Relaxed structures: Sr2Pd4As3

Hydrostatic pressure was applied to Sr2Pd4As3. The atoms and the lattice relaxed at each pressure.

Sr2Pd4As3 (I-4m2), relaxed in mBEEF (VASP):
{"group": "I-4m2", "cell": {"a": 4.334, "c": 19.737}, "sites": [["As", "2d", 0, 0.5, 0.75], ["As", "4e", 0, 0, 0.0711], ["Pd", "4e", 0, 0, 0.1958], ["Pd", "4f", 0, 0.5, 0.5004], ["Sr", "4e", 0, 0, 0.3713]]}

Sr2Pd4As3 (I-4m2), at 2 GPa, relaxed in r2SCAN (VASP):
{"group": "I-4m2", "cell": {"a": 4.305, "c": 19.841}, "sites": [["As", "2c", 0, 0.5, 0.25], ["As", "4e", 0, 0, 0.4274], ["Pd", "4e", 0, 0, 0.3037], ["Pd", "4f", 0, 0.5, 0.0004], ["Sr", "4e", 0, 0, 0.1284]]}

Sr2Pd4As3 (I-4m2), at 2 GPa, relaxed in PBEsol (VASP):
{"group": "I-4m2", "cell": {"a": 4.266, "c": 19.695}, "sites": [["As", "2c", 0, 0.5, 0.25], ["As", "4e", 0, 0, 0.4274], ["Pd", "4e", 0, 0, 0.3039], ["Pd", "4f", 0, 0.5, 0.0003], ["Sr", "4e", 0, 0, 0.1282]]}

Sr2Pd4As3 (I-4m2), at 2 GPa, relaxed in mBEEF (VASP):
{"group": "I-4m2", "cell": {"a": 4.301, "c": 19.627}, "sites": [["As", "2c", 0, 0.5, 0.25], ["As", "4e", 0, 0, 0.4286], ["Pd", "4e", 0, 0, 0.3041], ["Pd", "4f", 0, 0.5, 0.0003], ["Sr", "4e", 0, 0, 0.1287]]}

Sr2Pd4As3 (I-4m2), at 4 GPa, relaxed in r2SCAN (VASP):
{"group": "I-4m2", "cell": {"a": 4.276, "c": 19.74}, "sites": [["As", "2c", 0, 0.5, 0.25], ["As", "4e", 0, 0, 0.4271], ["Pd", "4e", 0, 0, 0.3036], ["Pd", "4f", 0, 0.5, 0.0004], ["Sr", "4e", 0, 0, 0.1284]]}

Sr2Pd4As3 (I-4m2), at 4 GPa, relaxed in PBEsol (VASP):
{"group": "I-4m2", "cell": {"a": 4.237, "c": 19.61}, "sites": [["As", "2c", 0, 0.5, 0.25], ["As", "4e", 0, 0, 0.4272], ["Pd", "4e", 0, 0, 0.3038], ["Pd", "4f", 0, 0.5, 0.0003], ["Sr", "4e", 0, 0, 0.1283]]}

Sr2Pd4As3 (I-4m2), at 4 GPa, relaxed in mBEEF (VASP):
{"group": "I-4m2", "cell": {"a": 4.272, "c": 19.52}, "sites": [["As", "2c", 0, 0.5, 0.25], ["As", "4e", 0, 0, 0.4283], ["Pd", "4e", 0, 0, 0.3039], ["Pd", "4f", 0, 0.5, 0.0003], ["Sr", "4e", 0, 0, 0.1287]]}

Sr2Pd4As3 (I-4m2), at 6 GPa, relaxed in r2SCAN (VASP):
{"group": "I-4m2", "cell": {"a": 4.25, "c": 19.647}, "sites": [["As", "2d", 0, 0.5, 0.75], ["As", "4e", 0, 0, 0.0731], ["Pd", "4e", 0, 0, 0.1965], ["Pd", "4f", 0, 0.5, 0.5004], ["Sr", "4e", 0, 0, 0.3715]]}

Sr2Pd4As3 (I-4m2), at 6 GPa, relaxed in PBEsol (VASP):
{"group": "I-4m2", "cell": {"a": 4.212, "c": 19.516}, "sites": [["As", "2d", 0, 0.5, 0.75], ["As", "4e", 0, 0, 0.0731], ["Pd", "4e", 0, 0, 0.1963], ["Pd", "4f", 0, 0.5, 0.5003], ["Sr", "4e", 0, 0, 0.3717]]}

Sr2Pd4As3 (I-4m2), at 6 GPa, relaxed in mBEEF (VASP):
{"group": "I-4m2", "cell": {"a": 4.245, "c": 19.427}, "sites": [["As", "2c", 0, 0.5, 0.25], ["As", "4e", 0, 0, 0.4281], ["Pd", "4e", 0, 0, 0.3037], ["Pd", "4f", 0, 0.5, 0.0003], ["Sr", "4e", 0, 0, 0.1288]]}
